Relaxed surfaces of Cs3Ga13As10 (R-3)

Miller indices refer to the conventional cell with roughly a = 15.3 Å, c = 18.7 Å. A slab's termination, or an adsorbate's site, needn't be the most stable one. Unless it was free, the lattice is the bulk crystal's, which may come from another functional.

A (10-14) slab (60 As, 18 Cs and 78 Ga atoms), relaxed in r2SCAN+rVV10 with the first 64 atoms held:
156
Lattice="15.2563 0 0 0 18.6906 0 0 0 30.205" pbc="T T F"
Ga 5.26 8.847 12.605
As 9.943 18.228 12.583
Ga 11.47 1.51 12.846
Ga 7.565 0.182 12.9
Cs 3.841 1.45 12.917
As 7.65 2.741 12.915
As 7.607 9.645 12.875
Ga 3.787 10.876 12.944
Cs 11.415 10.936 12.873
Ga 7.692 12.204 12.89
Ga 9.996 3.539 13.186
As 5.314 12.848 13.207
Ga 4.362 5.005 13.706
As 10.891 14.396 13.756
Ga 1.87 4.638 13.955
As 0 10.464 14.029
Ga 13.34 13.93 14.027
Cs 1.972 13.988 13.955
Ga 0 1.099 14.084
Cs 13.387 4.669 14.058
Ga 14.379 8.152 14.083
As 0.927 17.481 14.126
Ga 4.873 16.598 14.448
As 4.805 7.314 14.536
As 10.429 7.349 14.549
Ga 10.32 16.701 14.485
As 6.219 3.545 14.727
Ga 9.061 12.916 14.785
As 12.92 1.09 14.942
Ga 2.31 10.491 14.912
As 0.948 6.664 15.11
Ga 8.527 8.871 15.076
Ga 14.358 15.968 15.129
As 6.68 18.175 15.095
As 9.964 5.058 15.263
Ga 5.318 14.348 15.293
Ga 13.824 11.923 15.42
As 1.409 2.604 15.478
Ga 12.565 8.138 15.72
As 2.823 17.525 15.669
As 12.455 17.49 15.656
Ga 2.755 8.241 15.757
Cs 9.497 1.48 16.147
Ga 7.628 5.05 16.121
As 6.701 7.359 16.079
Ga 8.506 16.687 16.122
Ga 5.758 1.511 16.25
Ga 9.544 10.909 16.178
As 7.628 14.375 16.176
Cs 5.656 10.851 16.25
As 11.993 10.443 16.449
Ga 3.267 1.143 16.499
Ga 12.888 2.61 17.019
As 2.315 11.991 16.998
As 15.235 3.408 17.29
Cs 3.787 4.699 17.288
Ga 0.063 5.966 17.305
Ga 15.193 12.635 17.315
Cs 11.469 13.903 17.332
Ga 3.842 13.963 17.261
As 0.022 15.194 17.33
Ga 11.415 4.639 17.359
As 12.942 6.611 17.622
Ga 2.368 15.992 17.6
As 0.221 15.7 8.266
Cs 3.803 16.816 8.31
Ga 13.147 15.336 8.518
As 12.964 0.472 8.696
Ga 15.124 18.052 8.84
Ga 11.603 17.215 8.93
Ga 9.517 10.787 9.226
Cs 9.462 1.516 9.292
As 3.25 1.89 9.254
Cs 5.651 10.967 9.449
As 7.629 16.717 9.442
As 8.534 4.984 9.633
Ga 12.08 11.011 9.63
Ga 5.543 1.518 9.942
As 2.833 13.466 9.975
As 12.525 13.488 10.116
As 13.99 9.699 10.227
Ga 2.74 3.989 10.313
Ga 6.966 14.561 10.273
Ga 1.493 0.471 10.357
Ga 12.546 4.169 10.429
Ga 7.594 7.071 10.364
As 5.225 7.402 10.526
As 14.282 5.761 10.597
Ga 0.97 15.035 10.581
Ga 9.819 16.698 10.553
Ga 6.752 3.615 10.715
As 8.671 12.792 10.679
Ga 12.936 1.78 10.808
As 2.394 11.273 10.906
Ga 6.233 18.029 10.987
As 9.077 8.869 11.068
As 4.836 5.087 11.251
As 10.368 5.092 11.271
Ga 4.725 14.304 11.314
Ga 10.467 14.419 11.304
Cs 1.791 7.834 11.384
As 15.244 1.915 11.736
Ga 0.718 4.305 11.699
Ga 0.016 11.24 11.663
As 14.375 13.573 11.68
Ga 1.901 17.094 11.735
Ga 13.369 7.792 11.766
As 4.351 16.66 12.028
Cs 13.309 17.057 12.01
Ga 10.911 7.388 12.058
Ga 11.973 17.451 18.147
Cs 9.576 7.782 18.195
As 3.277 8.179 18.177
Ga 9.515 17.047 18.439
Ga 6.91 1.844 18.506
As 7.64 4.233 18.469
Ga 5.727 7.745 18.47
As 8.509 11.266 18.525
Ga 7.612 13.599 18.542
Cs 5.837 17.005 18.821
As 12.517 1.057 18.934
Ga 12.418 10.42 18.901
Ga 2.903 10.535 18.891
As 2.792 1.061 18.954
As 13.808 15.97 19.137
Ga 1.395 6.811 19.218
As 5.234 13.566 19.299
Ga 9.948 4.368 19.397
Ga 0.876 2.534 19.49
As 14.213 12.047 19.526
As 8.603 0.388 19.608
Ga 6.658 9.805 19.624
Ga 13.066 8.142 19.652
As 2.403 17.437 19.679
Ga 10.338 1.979 19.776
Ga 6.135 5.677 19.848
Ga 0.034 17.768 19.841
Ga 4.888 2.159 19.892
Ga 0.662 10.278 19.932
As 8.894 15.14 19.978
As 10.36 11.351 20.089
As 4.795 11.373 20.23
Ga 2.085 4.63 20.263
As 14.35 1.165 20.572
Ga 10.804 13.828 20.575
As -0.001 8.122 20.763
Cs 1.977 13.872 20.756
Cs 13.422 4.632 20.913
As 4.378 4.258 20.951
Ga 13.368 14.052 20.979
Ga 11.281 7.624 21.275
Ga 7.76 6.787 21.365
As 9.92 5.676 21.509
Ga 9.738 9.503 21.687
Cs 3.825 8.023 21.895
As 7.407 9.139 21.939

A (10-11) slab (20 As, 6 Cs and 26 Ga atoms), relaxed in r2SCAN+rVV10 with the first 20 atoms held:
52
Lattice="10.7974 0 0 0.0193 10.7974 0 0 0 25.9688" pbc="T T F"
Ga 0.067 5.417 11.004
Cs 5.411 10.753 10.981
As 1.322 10.788 11.531
Ga 9.526 0.001 11.586
As 3.424 3.418 11.651
Ga 7.361 3.545 11.688
Ga 7.317 7.393 11.727
Ga 3.468 7.355 11.778
Ga 2.137 5.398 12.388
As 8.754 5.468 12.358
Ga 4.162 2.13 13.63
As 6.731 2.109 13.615
Cs 10.762 2.751 13.627
Ga 2.775 0.062 13.652
Cs 0.112 8.104 13.688
As 4.144 8.747 13.7
Ga 6.713 8.725 13.685
Ga 8.1 10.793 13.663
Ga 8.737 5.457 14.927
As 2.121 5.387 14.957
As 3.223 1.381 8.114
Cs 2.641 5.343 8.104
As 7.646 9.522 8.131
Cs 8.131 5.406 8.208
Ga 7.378 1.191 8.439
Ga 5.329 2.599 8.355
Ga 5.475 8.38 8.376
Ga 3.457 9.805 8.358
As 10.795 3.371 9.502
Ga 0.017 7.554 9.735
Ga 1.975 2.012 10.184
As 5.413 6.746 10.243
As 2.044 8.881 10.2
As 8.785 8.857 10.21
As 8.892 2.036 10.262
Ga 5.378 4.178 10.348
Ga 7.421 3.399 15.63
Ga 3.306 7.429 15.642
As 7.378 7.417 15.644
As 9.573 0.062 15.714
Ga 3.478 3.383 15.692
Ga 1.368 0.02 15.769
Ga 0.051 5.476 16.325
Ga 5.313 6.23 16.404
Ga 9.193 8.622 16.719
Cs 5.368 0.112 16.896
As 2.083 1.916 17.148
As 8.766 1.868 17.143
As 5.476 3.965 17.057
Ga 0.062 3.163 17.192
As 2.046 8.852 17.175
As 0.161 7.451 17.825

A (11-23) slab (60 As, 18 Cs and 78 Ga atoms), relaxed in r2SCAN+rVV10:
156
Lattice="10.7974 0 0 -0.0193 24.1266 0 0 0 30.8633" pbc="T T F"
Cs 8.065 2.263 8.129
Cs 10.67 20.187 8.088
As 7.604 6.267 8.205
Ga 3.596 6.381 8.637
As 4.079 8.711 8.613
Ga 5.635 5.071 8.826
Ga 6.479 8.302 8.941
Cs 5.232 12.131 9.043
As 1.952 17.08 8.967
As 8.846 17.066 8.951
As 0.085 4.424 9.296
As 3.308 15.091 9.289
As 1.327 11.594 9.473
Ga 10.76 24.054 9.689
Ga 7.424 15.326 9.76
Ga 9.791 11.384 9.894
Ga 7.595 18.843 10.001
As 5.406 1.19 10.147
Ga 3.253 18.714 10.125
As 8.717 22.9 10.052
Ga 8.929 5.652 10.235
Ga 2.075 22.88 10.217
As 1.901 5.68 10.343
Ga 8.053 9.629 10.413
Ga 2.692 9.731 10.509
Ga 0.052 2.307 10.573
Ga 10.779 17.081 10.553
Ga 5.457 3.565 10.743
Ga 1.981 13.594 10.78
Ga 5.182 15.697 10.793
As 8.873 13.542 10.851
As 5.421 18.162 11.014
As 2.045 20.559 11.175
Ga 8.711 20.688 11.191
Ga 1.289 7.828 11.402
As 9.532 7.764 11.444
Ga 3.616 0.208 11.478
Ga 7.256 0.228 11.462
As 10.782 14.787 11.702
Ga 3.32 4.265 11.842
Ga 10.719 19.276 11.791
As 7.616 4.25 11.9
As 2.034 2.123 12.093
As 8.845 2.159 12.069
Cs 5.383 7.34 12.052
As 6.695 10.621 12.314
Ga 4.121 10.641 12.371
As 3.4 12.964 12.743
Ga 7.366 12.966 12.826
Ga 5.393 14.408 12.911
Cs 0.043 10.837 13.095
Cs 2.659 16.756 13.11
Cs 8.107 16.775 13.218
Ga 3.474 20.797 13.206
Cs -0.013 22.807 13.193
Ga 5.419 19.325 13.264
As 7.4 20.812 13.293
Ga 6.68 23.167 13.542
As 4.119 23.162 13.594
As 1.999 7.495 13.843
As 8.82 7.505 13.787
As 3.281 5.426 14.14
Cs 5.409 2.368 14.18
Ga 7.538 5.398 14.16
Ga 0.053 14.404 14.259
Ga 9.52 1.832 14.444
As 1.313 1.865 14.41
Ga 7.396 9.538 14.445
As 0.033 18.955 14.366
Ga 3.513 9.473 14.465
Ga 2.143 13.172 14.863
As 8.722 13.225 14.876
As 5.375 15.567 15.198
As 1.971 20.198 15.182
Ga 8.833 20.172 15.215
Ga 0.01 7.488 15.329
Ga 5.392 18.066 15.408
Ga 8.057 24.095 15.403
Ga 2.78 0.006 15.46
Ga 5.444 6.034 15.455
Ga 0.029 16.613 15.534
Ga 2.003 3.929 15.648
As 8.865 3.902 15.682
As 5.461 8.534 15.665
As 2.114 10.876 15.987
Ga 8.693 10.929 16.001
Ga 3.44 14.562 16.419
Ga 7.323 14.628 16.398
Ga 1.316 22.269 16.419
As 0.006 5.145 16.497
As 9.523 22.236 16.453
Ga 10.783 9.696 16.605
Ga 3.298 18.703 16.703
As 7.555 18.675 16.723
Cs 5.427 21.732 16.683
As 8.837 16.606 17.021
As 2.016 16.596 17.077
Ga 4.156 0.934 17.321
As 6.717 0.939 17.269
As 3.436 3.289 17.57
Ga 5.417 4.776 17.599
Cs 2.729 7.325 17.646
Cs 0.052 1.294 17.67
Ga 7.362 3.304 17.657
Cs 8.177 7.345 17.753
Cs -0.004 13.264 17.769
Ga 5.443 9.692 17.952
Ga 3.47 11.135 18.038
As 7.436 11.137 18.12
As 4.141 13.479 18.549
Ga 6.715 13.459 18.492
Cs 5.453 16.761 18.811
As 1.991 21.942 18.795
As 8.802 21.977 18.77
Ga 7.516 19.835 19.021
As 3.22 19.85 18.963
Ga 0.117 4.825 19.072
As 0.054 9.314 19.161
As 1.304 16.336 19.419
Ga 3.58 23.872 19.401
Ga 7.22 23.893 19.385
Ga 9.547 16.272 19.461
Ga 2.125 3.413 19.672
As 8.791 3.542 19.688
As 5.415 5.938 19.849
As 1.963 10.559 20.012
Ga 5.654 8.404 20.07
Ga 8.855 10.507 20.083
Ga 5.379 20.536 20.12
Ga 0.057 7.019 20.311
Ga -0.014 21.794 20.29
Ga 8.144 14.37 20.355
Ga 2.783 14.472 20.45
As 8.935 18.421 20.52
Ga 8.761 1.221 20.646
Ga 1.907 18.449 20.628
Ga 7.583 5.387 20.738
As 5.43 22.911 20.716
As 2.119 1.201 20.811
Ga 3.241 5.258 20.863
Ga 1.045 12.717 20.97
Ga 3.412 8.775 21.104
Ga 0.077 0.046 21.174
As 9.509 12.507 21.39
As 7.528 9.01 21.574
As 10.751 19.677 21.567
Cs 5.604 11.969 21.82
As 1.99 7.034 21.912
As 8.884 7.021 21.896
Ga 4.357 15.799 21.922
Ga 5.201 19.029 22.037
Ga 7.24 17.72 22.226
As 6.757 15.389 22.251
As 3.232 17.834 22.658
Cs 2.771 21.838 22.734
Cs 0.166 3.914 22.775

A (3-1-21) slab (60 As, 18 Cs and 78 Ga atoms), relaxed in r2SCAN+rVV10:
156
Lattice="10.7974 0 0 -0.0578 24.161 0 0 0 30.8493" pbc="T T F"
Cs 0.021 3.834 8.106
Cs 2.781 22.244 8.163
As 5.339 19.547 8.361
As 4.136 15.446 8.593
Ga 7.04 17.908 8.786
Ga 6.551 15.494 8.934
Ga 3.765 17.791 8.891
Ga -0.037 19.864 8.925
As 8.911 6.939 8.989
Cs 5.506 11.923 9.212
As 3.273 9.127 9.353
Ga 8.136 1.46 9.474
As 3.41 4.94 9.462
As 9.494 12.391 9.482
Ga 2.211 6.978 9.641
Ga 7.477 8.746 9.728
Ga 10.525 0.323 9.83
As 1.947 1.343 9.928
Ga 1.121 12.634 9.898
Ga 7.495 5.23 10.119
As 1.881 18.495 10.299
As 8.901 18.565 10.282
Ga 8.207 14.347 10.432
Ga 2.797 14.488 10.459
As -0.023 22.024 10.585
As 10.742 7.045 10.652
Ga 5.224 8.337 10.726
Ga 5.412 20.497 10.67
Ga 5.402 22.959 10.732
Ga 5.242 5.825 10.859
As 1.954 10.462 10.924
As 8.807 10.509 10.916
Ga 2.113 3.602 11.105
As 8.797 3.564 11.261
Ga 9.501 16.349 11.316
Ga 3.307 24.111 11.338
As 1.263 16.382 11.376
As 7.457 23.963 11.466
Ga 10.77 9.287 11.825
Ga 3.264 19.912 11.85
Ga 0.065 4.819 11.854
As 7.564 19.863 11.867
Cs 5.339 16.839 12.06
As 1.941 22.042 12.058
Ga 8.822 22.007 12.087
As 6.693 13.533 12.334
Ga 4.111 13.492 12.387
Ga 3.477 11.173 12.816
As 5.403 9.64 12.859
Ga 7.346 11.213 12.864
Cs 0.029 1.277 13.099
Cs 10.676 13.292 13.06
Ga 3.411 3.238 13.156
Ga 7.296 3.275 13.226
As 5.339 4.795 13.246
Cs 8.078 7.178 13.185
Cs 2.713 7.305 13.222
As 4.097 0.895 13.526
Ga 6.689 0.913 13.516
As 8.8 16.6 13.747
Ga 1.927 16.648 13.774
Ga 7.484 18.72 14.136
As 3.22 18.759 14.139
Ga 10.746 9.683 14.309
Ga 0.021 5.163 14.354
As 3.365 14.732 14.42
Cs 5.388 21.696 14.358
Ga 7.308 14.648 14.502
As 9.492 22.246 14.473
Ga 1.279 22.288 14.45
As 2.075 10.911 14.852
Ga 8.659 10.91 14.914
As 1.999 3.908 15.207
As 8.807 3.957 15.19
Ga 5.414 8.563 15.188
As 10.727 16.691 15.249
Ga 8.058 -0.001 15.405
Ga 5.376 6.068 15.415
Ga 5.383 18.067 15.435
Ga 2.701 24.136 15.445
As 0.032 7.445 15.6
As 8.76 20.227 15.642
Ga 5.345 15.572 15.661
As 1.951 20.178 15.659
Ga 2.1 13.226 15.935
As 8.684 13.224 15.997
Ga 3.451 9.487 16.347
Ga 9.48 1.847 16.399
As 1.267 1.889 16.376
As 7.393 9.403 16.429
Cs 5.371 2.439 16.491
Ga 0.013 14.452 16.541
Ga 10.738 18.972 16.496
Ga 3.274 5.415 16.713
As 7.539 5.376 16.71
As 1.959 7.535 17.102
Ga 8.832 7.488 17.075
Ga 4.07 23.222 17.334
As 6.662 23.24 17.323
Cs 8.046 16.83 17.628
As 5.42 19.34 17.604
Ga 3.463 20.861 17.623
Cs 2.681 16.958 17.664
Ga 7.347 20.897 17.693
Cs 0.083 10.843 17.79
Cs 10.73 22.859 17.75
Ga 3.413 12.923 17.985
Ga 7.282 12.962 18.033
As 5.356 14.495 17.99
As 4.066 10.602 18.515
Ga 6.648 10.643 18.463
Ga 1.937 2.128 18.762
As 8.817 2.094 18.792
Cs 5.42 7.296 18.79
Ga 7.495 4.224 18.999
As 3.195 4.272 18.983
Ga -0.011 14.848 19.024
Ga 10.693 19.316 18.996
As 3.302 0.172 19.384
Ga 7.452 0.024 19.511
Ga 1.258 7.786 19.533
As 9.496 7.753 19.473
As 1.962 20.571 19.588
Ga 8.646 20.533 19.745
As 1.952 13.627 19.933
As 8.804 13.673 19.926
Ga 5.517 18.31 19.99
Ga 5.357 1.176 20.118
Ga 5.535 15.798 20.124
Ga 5.347 3.638 20.18
As 0.017 17.091 20.198
As 10.782 2.111 20.264
Ga 7.962 9.647 20.39
Ga 2.552 9.788 20.417
As 1.858 5.57 20.568
As 8.878 5.64 20.55
Ga 3.264 18.905 20.731
As 8.812 22.792 20.921
Ga 9.638 11.501 20.951
Ga 0.234 23.813 21.019
Ga 3.282 15.39 21.121
Ga 8.548 17.157 21.208
As 1.265 11.744 21.367
As 7.349 19.196 21.387
Ga 2.623 22.675 21.375
As 7.486 15.008 21.497
Cs 5.253 12.212 21.637
Ga -0.001 4.271 21.924
Ga 4.208 8.641 21.915
As 1.848 17.196 21.86
Ga 6.993 6.344 21.958
Ga 3.718 6.227 22.063
As 6.623 8.69 22.256
As 5.42 4.589 22.488
Cs 7.977 1.891 22.687
Cs 10.738 20.301 22.743

A (0001) slab (40 As, 12 Cs and 52 Ga atoms), relaxed in r2SCAN+rVV10:
104
Lattice="15.2563 0 0 7.6281 13.2123 0 0 0 29.4699" pbc="T T F"
Ga 0 0 8.915
As 12.862 0.344 8.91
As 1.496 1.902 8.91
As 8.527 10.966 8.91
Cs 9.409 1.25 9.716
Cs 4.006 4.439 9.716
As 12.963 6.287 9.686
Cs 9.47 7.523 9.716
As 18.586 8.082 9.686
As 14.22 12.055 9.686
Ga 15.24 5.608 9.937
Ga 12.493 10.422 9.937
Ga 18.036 10.394 9.937
Ga 3.159 0.83 10.402
Ga 12.958 2.321 10.402
As 15.287 3.155 10.42
Ga 6.768 10.061 10.402
As 10.345 11.608 10.42
As 20.137 11.661 10.42
Ga 5.657 0.918 10.46
Ga 11.633 4.44 10.46
Ga 5.595 7.855 10.46
As 7.628 4.404 10.98
Ga 16.838 7.051 11.099
Ga 12.944 8.317 11.099
Ga 15.987 11.057 11.099
As 15.256 8.808 11.909
Ga 6.832 2.363 12.106
Ga 9.794 4.735 12.106
Ga 6.258 6.114 12.106
Ga 16.159 3.229 12.743
Ga 9.973 10.816 12.743
Ga 19.636 12.38 12.743
As 2.808 1.602 12.784
As 12.465 1.631 12.784
As 7.611 9.979 12.784
Ga 17.167 5.522 13.067
Ga 11.455 8.797 13.067
Ga 17.147 12.105 13.067
Cs 13.247 5.54 13.407
Cs 19.092 8.702 13.407
Cs 13.43 12.183 13.407
As 8.62 1.192 13.516
As 4.35 5.151 13.516
As 9.914 6.869 13.516
Ga 4.941 2.744 13.635
Ga 10.409 2.907 13.635
Ga 7.534 7.561 13.635
As 14.338 2.173 14.26
As 21.461 11.331 14.26
As 9.969 12.921 14.26
Ga 15.256 8.808 14.389
Ga 0 0 15.081
As 16.174 6.635 15.21
As 12.915 9.1 15.21
As 16.679 10.69 15.21
Ga 7.722 1.247 15.835
Ga 4.847 5.901 15.835
Ga 10.315 6.064 15.835
As 5.342 1.939 15.954
As 10.906 3.657 15.954
As 6.636 7.617 15.954
Cs 11.421 0.106 16.062
Cs 2.01 3.269 16.062
Cs 9.454 9.838 16.062
Ga 3.801 0.011 16.403
Ga 13.346 3.286 16.403
Ga 5.738 9.915 16.403
Ga 14.353 5.579 16.727
As 12.448 7.206 16.685
As 18.048 7.177 16.685
Ga 18.505 9.641 16.727
Ga 12.911 11.205 16.727
As 15.273 12.041 16.685
Ga 8.998 2.694 17.364
Ga 5.462 4.073 17.364
Ga 8.424 6.445 17.364
As 0 0 17.561
Ga 2.313 0.491 18.371
Ga 13.674 1.757 18.371
Ga 6.897 10.964 18.371
As 7.628 4.404 18.49
Ga 9.662 0.954 19.009
Ga 3.623 4.368 19.009
As 15.226 5.653 19.05
Ga 9.6 7.89 19.009
As 12.539 10.412 19.05
As 18.004 10.359 19.05
Ga 17.555 6.487 19.068
Ga 12.097 7.978 19.068
Ga 16.117 11.959 19.068
Ga 15.273 3.2 19.533
Ga 10.391 11.598 19.533
Ga 20.105 11.627 19.533
As 11.926 0.726 19.784
Cs 5.786 1.285 19.753
As 2.294 2.521 19.784
Cs 11.25 4.369 19.753
Cs 5.848 7.559 19.753
As 8.665 9.966 19.784
As 13.761 6.907 20.56
As 17.651 8.464 20.56
Ga 15.256 8.808 20.555
As 14.357 11.054 20.56

A (31-42) slab (60 As, 18 Cs and 78 Ga atoms), relaxed in r2SCAN+rVV10 with the first 72 atoms held:
156
Lattice="10.7974 0 0 0.0771 34.1627 0 0 0 29.4006" pbc="T T F"
As 3.351 28.551 12.298
Ga 7.549 28.587 12.348
As 1.303 4.438 12.435
Ga 9.526 4.465 12.485
As 5.372 0.203 12.59
As 0.104 23.839 12.557
As 5.503 20.334 12.88
As 10.848 30.86 12.912
Ga 1.348 16.072 12.984
As 9.572 16.099 13.034
Ga 3.402 26.112 13.121
As 7.6 26.149 13.171
Ga 5.459 31.935 13.422
Cs 5.483 16.306 13.544
Cs 10.762 7.719 13.551
As 2.045 18.391 13.634
As 8.838 18.351 13.638
Ga 5.477 24.734 13.571
Ga 0.125 33.339 13.633
Ga 7.297 1.279 13.694
As 6.731 7.106 13.743
Ga 3.449 1.259 13.755
Ga 4.162 7.131 13.751
Ga 8.737 10.698 13.93
Ga 10.834 19.851 13.867
As 2.121 10.641 13.98
Ga 3.514 12.677 14.008
As 7.451 12.809 14.003
Ga 2.057 29.848 13.981
As 8.904 29.876 14.02
Ga 2.775 5.176 14.425
Cs 2.789 22.177 14.385
Ga 8.081 5.117 14.457
Cs 8.143 22.279 14.496
As 2.029 14.58 14.862
Ga 8.876 14.608 14.9
As 3.482 31.646 14.879
Ga 7.419 31.778 14.874
As 8.812 33.815 14.901
Ga 0.098 24.605 15.015
Ga 2.195 33.757 14.952
As 4.124 3.187 15.139
Ga 6.694 3.162 15.131
Ga 7.406 9.034 15.127
Ga 3.558 9.013 15.187
Ga 10.808 11.117 15.248
As 2.095 26.104 15.244
As 8.888 26.064 15.248
Cs 0.093 2.573 15.33
Ga 5.456 19.721 15.311
Cs 5.45 28.149 15.337
Ga 5.473 12.521 15.46
As 3.332 18.307 15.711
Ga 7.53 18.343 15.761
As 1.36 28.357 15.848
Ga 9.584 28.384 15.897
As 0.084 13.595 15.97
As 5.429 24.121 16.002
As 5.484 10.09 16.292
As 10.829 20.616 16.324
Ga 1.329 5.828 16.397
As 9.553 5.855 16.446
Ga 3.383 15.868 16.534
As 7.581 15.905 16.584
Ga 5.44 21.691 16.834
Cs 5.463 6.062 16.957
As 2.026 8.147 17.047
Ga 5.457 14.49 16.983
Ga 0.106 23.095 17.046
Cs 10.82 31.638 16.964
As 8.818 8.107 17.051
Ga 7.355 25.198 17.107
Cs 5.441 14.217 8.141
As 8.811 12.463 8.29
As 2.119 12.541 8.353
Ga 0.053 11.274 8.678
As 5.416 10.544 9.008
As 1.34 14.754 8.961
Ga 9.672 14.415 9.353
As 10.695 7.066 9.451
Cs 10.676 18.064 9.866
Ga 7.377 11.537 10.163
Ga 3.509 11.574 10.217
As 6.732 17.353 10.161
Ga 0.041 9.394 10.298
As 7.352 23.111 10.294
Ga 5.579 8.618 10.372
As 8.837 5.899 10.521
As 2.034 20.928 10.508
Ga 4.319 17.329 10.603
Ga 1.693 6.277 10.814
Ga 2.721 15.389 10.945
Ga 8.044 15.416 11.027
Ga 8.638 21.191 10.952
Ga 3.245 22.941 11.018
Cs 8.193 32.68 11
As 1.935 24.975 11.394
Cs 5.468 4.005 11.516
Ga 7.583 7.748 11.499
As 3.51 7.752 11.472
Ga 2.212 9.871 11.524
As 8.756 9.926 11.551
As 2.136 2.255 11.747
As 4.159 13.449 11.72
Ga 6.695 13.368 11.683
Ga 7.369 19.18 11.678
Ga 8.7 24.51 11.676
As 8.758 2.225 11.815
Ga 3.502 19.38 11.754
Ga 0.101 21.405 11.922
Cs 0.178 12.823 12.026
Ga 5.533 22.79 11.958
Ga 0.033 1.081 12.068
Ga 5.313 29.848 12.117
Ga 10.809 9.523 17.129
Ga 2.229 19.958 17.21
Ga 3.566 25.295 17.196
As 6.779 31.035 17.197
Ga 4.232 31.135 17.189
Ga 8.678 0.435 17.311
As 2.146 0.437 17.38
Ga 3.47 2.529 17.437
As 7.448 2.58 17.405
As 8.991 19.497 17.494
Ga 7.71 21.566 17.833
Cs 2.702 11.962 17.9
Ga 2.883 29.074 17.868
Cs 8.263 12.206 17.962
Ga 2.364 23.275 17.978
Ga 8.238 29.113 17.967
As 1.948 4.367 18.317
As 8.869 23.601 18.341
Ga 6.599 27.218 18.322
Ga 8.894 4.359 18.384
As 3.647 21.331 18.548
Ga 0.011 0.989 18.567
Ga 5.384 9.13 18.585
Ga 7.433 32.95 18.646
As 4.183 27.128 18.722
Ga 3.598 32.991 18.723
Ga 5.51 2.065 18.831
Cs 0.245 26.433 19.008
Ga 7.437 7.805 19.121
As 3.221 8.162 19.209
As 0.065 3.311 19.486
Ga 1.291 30.076 19.609
Ga 3.486 5.716 19.802
As 5.553 34.02 19.869
As 9.602 29.744 19.979
As 7.64 5.643 20.102
Ga 5.615 4.262 20.181
Ga 10.869 33.263 20.226
As 8.83 31.971 20.521
As 2.136 32.076 20.623
Cs 5.505 30.296 20.683
Cs 2.739 1.633 21.291
